Relaxed structures: P6/mmm NdGa2(0001) on Pm-3n W(100)

5 cells of NdGa2(0001) on 3 of W(100), with [1-100] along [011]; the film is strained by +1.0% and −2.8% in the plane and +1.4% along its normal. The learned potential PET-MAD placed the film on the substrate, for up to three pairs of terminations. DFT then relaxed up to 6 Å on each side of the interface, with the rest of the substrate held and the rest of the film rigid, and the same atoms of each slab alone.

The interface (30 Ga, 15 Nd and 60 W atoms), relaxed in r2SCAN+rVV10:
105
Lattice="5.037 5.037 0 -10.0741 5.037 0 0 0 38.4" pbc="T T F"
W -2.518 2.518 7.352
W 2.52 2.518 7.352
W -2.517 7.556 7.352
W -8.803 5.031 7.476
W -6.287 5.04 7.473
W -3.766 5.031 7.476
W -1.25 5.04 7.473
W 1.271 5.031 7.476
W 3.787 5.04 7.473
W 0 2.517 8.336
W -5.037 7.554 8.336
W 0 7.554 8.336
W -2.519 1.267 9.804
W -2.516 3.767 9.803
W 2.521 3.767 9.803
W -10.072 5.037 9.81
W -5.035 5.037 9.81
W 0.002 5.037 9.81
W -7.556 6.304 9.804
W -2.519 6.304 9.804
W -2.516 8.803 9.803
W -5.036 2.518 10.977
W 0.001 2.519 10.977
W -5.036 7.556 10.977
W -2.518 2.518 12.279
W 2.518 2.519 12.279
W -8.815 5.037 12.279
W -6.296 5.037 12.279
W -3.778 5.037 12.279
W -1.259 5.037 12.279
W 1.259 5.037 12.279
W 3.778 5.037 12.279
W -2.519 7.556 12.279
W -5.039 2.521 13.529
W 0.002 2.519 13.534
W -5.036 7.556 13.525
W 0 -0.001 14.799
W -2.519 3.785 14.773
W 2.519 3.773 14.779
W -5.036 5.037 14.792
W -0.003 5.043 14.8
W -7.554 6.29 14.779
W -2.516 6.305 14.8
W 2.515 6.296 14.771
W -2.521 8.813 14.799
W -5.042 2.527 16.094
W -0.002 2.519 16.082
W -5.035 7.554 16.076
W -2.509 2.519 17.219
W 2.516 2.532 17.234
W -6.298 5.038 17.268
W -1.262 5.047 17.271
W 1.246 5.028 17.252
W 3.774 5.023 17.264
W -8.818 5.05 17.281
W -3.777 5.051 17.259
W -2.519 7.557 17.311
W -0.006 2.515 18.625
W -5.082 2.574 18.606
W -5 7.527 18.581
Ga 2.333 6.247 19.437
Ga -2.579 3.78 19.474
Ga -7.393 6.263 19.493
Ga 2.497 3.68 19.626
Ga -2.625 8.837 19.709
Ga -4.979 5.057 19.809
Ga 0.001 5.099 19.83
Ga -2.497 6.331 19.756
Ga -5.123 9.965 19.79
Ga -0.946 2.011 21.022
Nd -4.742 7.374 21.964
Nd -5.681 3.052 22.059
Nd -8.604 6.165 22.245
Nd -1.76 4.396 22.314
Nd 2.229 5.168 22.304
Ga -1.038 1.873 24.312
Ga -3.373 2.557 24.309
Ga 0.656 3.564 24.309
Ga -4.06 4.895 24.312
Ga -6.395 5.579 24.309
Ga -0.031 5.902 24.312
Ga -2.366 6.587 24.309
Ga -7.082 7.917 24.312
Ga -3.053 8.925 24.312
Ga -5.388 9.609 24.309
Nd -5.724 3.225 26.549
Nd -1.694 4.232 26.549
Nd 2.336 5.239 26.549
Nd -8.746 6.247 26.549
Nd -4.716 7.254 26.549
Ga -1.036 1.87 28.891
Ga -3.368 2.558 28.894
Ga 0.662 3.565 28.894
Ga -4.058 4.892 28.891
Ga -6.39 5.58 28.894
Ga -0.028 5.899 28.891
Ga -2.36 6.588 28.894
Ga -7.08 7.914 28.891
Ga -3.051 8.921 28.891
Ga -5.383 9.61 28.894
Nd -5.729 3.226 30.895
Nd -1.7 4.233 30.895
Nd 2.33 5.24 30.895
Nd -8.752 6.248 30.895
Nd -4.722 7.255 30.895

The strained slab of P6/mmm NdGa2(0001) alone (30 Ga and 15 Nd atoms), relaxed in r2SCAN+rVV10:
45
Lattice="5.037 5.037 0 -10.0741 5.037 0 0 0 24" pbc="T T F"
Ga -1.054 1.915 6.71
Ga -3.396 2.599 6.71
Ga 0.633 3.606 6.71
Ga -4.077 4.938 6.709
Ga -6.418 5.621 6.709
Ga -0.047 5.945 6.709
Ga -2.389 6.628 6.71
Ga -7.099 7.96 6.709
Ga -3.069 8.967 6.71
Ga -5.411 9.651 6.71
Nd -5.751 3.265 8.622
Nd -1.722 4.272 8.622
Nd 2.308 5.28 8.622
Nd -8.773 6.287 8.622
Nd -4.744 7.294 8.622
Ga -1.059 1.915 10.829
Ga -3.394 2.599 10.826
Ga 0.635 3.607 10.826
Ga -4.082 4.938 10.829
Ga -6.417 5.622 10.826
Ga -0.052 5.945 10.829
Ga -2.387 6.629 10.826
Ga -7.104 7.96 10.829
Ga -3.074 8.967 10.829
Ga -5.409 9.651 10.826
Nd -5.745 3.267 13.066
Nd -1.715 4.275 13.066
Nd 2.314 5.282 13.066
Nd -8.767 6.289 13.066
Nd -4.738 7.297 13.066
Ga -1.057 1.912 15.408
Ga -3.389 2.6 15.411
Ga 0.64 3.608 15.411
Ga -4.079 4.934 15.408
Ga -6.411 5.623 15.411
Ga -0.05 5.942 15.408
Ga -2.382 6.63 15.411
Ga -7.102 7.957 15.408
Ga -3.072 8.964 15.408
Ga -5.404 9.652 15.411
Nd -5.751 3.268 17.412
Nd -1.721 4.276 17.412
Nd 2.309 5.283 17.412
Nd -8.773 6.29 17.412
Nd -4.743 7.298 17.412

The interface (30 Ga, 15 Nd and 60 W atoms), relaxed in r2SCAN+rVV10:
105
Lattice="5.037 5.037 0 -10.0741 5.037 0 0 0 38.4" pbc="T T F"
W -0.005 2.516 7.079
W -5.043 7.553 7.079
W -0.005 7.553 7.079
W -10.072 5.037 8.042
W -5.035 5.037 8.042
W 0.002 5.037 8.042
W -7.552 3.786 8.282
W -2.515 3.786 8.282
W 2.522 3.786 8.282
W -7.554 6.285 8.281
W -2.516 6.285 8.281
W 2.521 6.285 8.281
W 0 2.517 9.458
W -5.037 7.554 9.458
W 0 7.554 9.458
W -2.518 2.519 10.729
W 2.519 2.519 10.729
W -8.822 5.037 10.707
W -6.284 5.035 10.708
W -3.785 5.037 10.707
W -1.247 5.035 10.708
W 1.252 5.037 10.707
W 3.79 5.035 10.708
W -2.518 7.556 10.729
W 0.001 2.517 11.994
W -5.036 7.554 11.994
W 0.001 7.554 11.994
W 0 0 13.234
W -2.519 1.259 13.234
W -7.556 3.778 13.234
W -2.518 3.778 13.234
W 2.519 3.778 13.234
W -5.037 5.037 13.234
W 0 5.037 13.234
W -7.556 6.296 13.234
W -2.519 6.296 13.234
W -0.001 2.509 14.543
W -5.035 7.565 14.548
W -5.036 2.519 14.589
W -2.522 2.53 15.729
W 2.52 2.521 15.697
W -3.786 5.045 15.745
W -1.252 5.03 15.739
W 1.249 5.022 15.692
W -6.284 5.055 15.697
W -2.517 7.547 15.725
W -8.817 5.041 15.755
W 3.783 5.035 15.759
W 0.012 2.392 17.144
W 0 7.553 17.218
W -5.049 7.688 17.156
W -2.552 1.278 18.05
W -2.476 8.787 18.044
W 2.457 3.779 18.08
W -7.504 6.297 18.075
W -2.582 3.775 18.198
W 0.002 4.844 18.156
W -5.05 5.24 18.177
W -2.461 6.289 18.186
W -10.063 5.037 18.541
Ga -0.781 2.478 19.82
Ga -4.199 7.596 19.853
Ga -5.537 3.567 20.107
Ga 0.571 6.449 20.133
Ga 1.489 1.848 20.39
Ga -6.485 8.184 20.351
Ga -7.843 4.55 20.503
Ga -1.307 4.801 20.477
Ga -3.695 5.256 20.478
Ga 2.894 5.5 20.5
Nd -3.005 2.961 22.35
Nd 1.002 4.042 22.364
Nd -5.979 6.013 22.369
Nd -1.972 7.086 22.355
Nd -5.005 10.052 22.421
Ga -0.635 2.342 24.523
Ga -5.351 3.673 24.526
Ga -7.686 4.357 24.523
Ga -1.322 4.68 24.526
Ga -3.657 5.364 24.523
Ga 2.708 5.688 24.526
Ga 0.373 6.372 24.523
Ga -8.373 6.695 24.526
Ga -4.344 7.702 24.526
Ga -6.679 8.387 24.523
Nd -2.985 3.01 26.763
Nd 1.045 4.017 26.763
Nd -10.037 5.024 26.763
Nd -6.007 6.032 26.763
Nd -1.978 7.039 26.763
Ga -0.629 2.343 29.108
Ga -5.349 3.669 29.105
Ga -7.681 4.358 29.108
Ga -1.319 4.677 29.105
Ga -3.651 5.365 29.108
Ga 2.71 5.684 29.105
Ga 0.378 6.373 29.108
Ga -8.371 6.692 29.105
Ga -4.342 7.699 29.105
Ga -6.674 8.388 29.108
Nd -2.991 3.011 31.109
Nd 1.039 4.018 31.109
Nd -10.043 5.026 31.109
Nd -6.013 6.033 31.109
Nd -1.983 7.04 31.109

The interface (30 Ga, 15 Nd and 60 W atoms), relaxed in r2SCAN+rVV10:
105
Lattice="5.037 5.037 0 -10.0741 5.037 0 0 0 38.4" pbc="T T F"
W -0.005 2.516 6.895
W -5.043 7.553 6.895
W -0.005 7.553 6.895
W -10.072 5.037 7.858
W -5.035 5.037 7.858
W 0.002 5.037 7.858
W -7.552 3.786 8.099
W -2.515 3.786 8.099
W 2.522 3.786 8.099
W -7.554 6.285 8.098
W -2.516 6.285 8.098
W 2.521 6.285 8.098
W 0 2.517 9.275
W -5.037 7.554 9.275
W 0 7.554 9.275
W -2.518 2.519 10.546
W 2.519 2.519 10.546
W -8.822 5.037 10.524
W -6.284 5.035 10.525
W -3.785 5.037 10.524
W -1.247 5.035 10.525
W 1.252 5.037 10.524
W 3.79 5.035 10.525
W -2.518 7.556 10.546
W 0.001 2.517 11.811
W -5.036 7.554 11.811
W 0.001 7.554 11.811
W 0 0 13.051
W -2.519 1.259 13.051
W -7.556 3.778 13.051
W -2.518 3.778 13.051
W 2.519 3.778 13.051
W -5.037 5.037 13.051
W 0 5.037 13.051
W -7.556 6.296 13.051
W -2.519 6.296 13.051
W 0 2.518 14.379
W -5.039 7.559 14.397
W 0.001 7.552 14.398
W -2.522 2.528 15.538
W -8.829 5.039 15.538
W -6.286 5.043 15.544
W -3.788 5.03 15.543
W -1.245 5.034 15.539
W 1.258 5.035 15.527
W 3.778 5.039 15.528
W -7.554 7.546 15.538
W -2.519 7.555 15.529
W -0.001 2.517 16.991
W -5.021 2.521 17.061
W -5.057 7.552 17.059
W 2.476 3.796 17.904
W -2.498 6.296 17.875
W 2.556 6.275 17.902
W -2.544 8.812 17.873
W -2.535 3.753 17.959
W -0.036 5.007 18.05
W -7.543 6.318 17.958
W -5.04 5.037 18.065
W -10.043 5.064 18.052
Nd -0.004 2.508 20.324
Nd 0.803 6.786 20.479
Nd -5.837 8.298 20.474
Nd -7.085 4.562 20.755
Nd -2.99 5.491 20.757
Ga -2.349 3.147 22.743
Ga 1.679 4.186 22.683
Ga -0.639 4.856 22.734
Ga -9.436 5.198 22.707
Ga 3.357 5.865 22.736
Ga -4.692 3.86 22.84
Ga -5.382 6.193 22.827
Ga -7.726 6.906 22.766
Ga -1.347 7.203 22.84
Ga -3.69 7.889 22.849
Nd 0.002 2.509 24.902
Nd 1.022 6.52 24.933
Nd -6.056 8.572 24.932
Nd -7.068 4.54 24.961
Nd -3.006 5.515 24.962
Ga -1.671 0.836 27.076
Ga -2.358 3.174 27.08
Ga -4.694 3.858 27.076
Ga 1.671 4.181 27.08
Ga -0.664 4.866 27.076
Ga -9.41 5.189 27.08
Ga -5.381 6.196 27.08
Ga -7.716 6.881 27.076
Ga -1.351 7.204 27.08
Ga -3.686 7.888 27.076
Nd 0.007 2.508 29.321
Nd -7.045 4.523 29.321
Nd -3.015 5.53 29.321
Nd 1.014 6.538 29.321
Nd -6.037 8.553 29.321
Ga -2.357 3.16 31.323
Ga -4.689 3.851 31.32
Ga 1.673 4.168 31.323
Ga -0.659 4.859 31.32
Ga -9.408 5.175 31.323
Ga 3.371 5.866 31.32
Ga -5.379 6.183 31.323
Ga -7.711 6.873 31.32
Ga -1.349 7.19 31.323
Ga -3.681 7.881 31.32

The strained slab of P6/mmm NdGa2(0001) alone (30 Ga and 15 Nd atoms), relaxed in r2SCAN+rVV10:
45
Lattice="5.037 5.037 0 -10.0741 5.037 0 0 0 24" pbc="T T F"
Nd 0.004 2.523 6.777
Nd -7.047 4.538 6.777
Nd -3.019 5.547 6.777
Nd 1.012 6.554 6.777
Nd -6.038 8.568 6.777
Ga -1.677 0.841 8.695
Ga -4.699 3.864 8.696
Ga -0.669 4.871 8.695
Ga -7.721 6.886 8.694
Ga -3.691 7.893 8.696
Ga -2.366 3.17 8.932
Ga 1.663 4.177 8.934
Ga -9.418 5.185 8.934
Ga -5.389 6.193 8.933
Ga -1.359 7.2 8.933
Nd -0.01 2.506 11.028
Nd -7.062 4.521 11.028
Nd -3.032 5.529 11.028
Nd 0.998 6.536 11.028
Nd -6.054 8.551 11.028
Ga -2.366 3.174 13.165
Ga -4.702 3.859 13.161
Ga 1.663 4.182 13.165
Ga -0.672 4.866 13.161
Ga -9.418 5.189 13.165
Ga 3.358 5.873 13.161
Ga -5.389 6.197 13.165
Ga -7.724 6.881 13.161
Ga -1.359 7.204 13.165
Ga -3.694 7.888 13.161
Nd -0.001 2.508 15.406
Nd -7.053 4.523 15.406
Nd -3.023 5.531 15.406
Nd 1.006 6.538 15.406
Nd -6.046 8.553 15.406
Ga -2.365 3.16 17.408
Ga -4.697 3.851 17.405
Ga 1.665 4.168 17.408
Ga -0.667 4.859 17.405
Ga -9.416 5.175 17.408
Ga 3.362 5.866 17.405
Ga -5.387 6.183 17.408
Ga -7.719 6.874 17.405
Ga -1.357 7.19 17.408
Ga -3.689 7.881 17.405
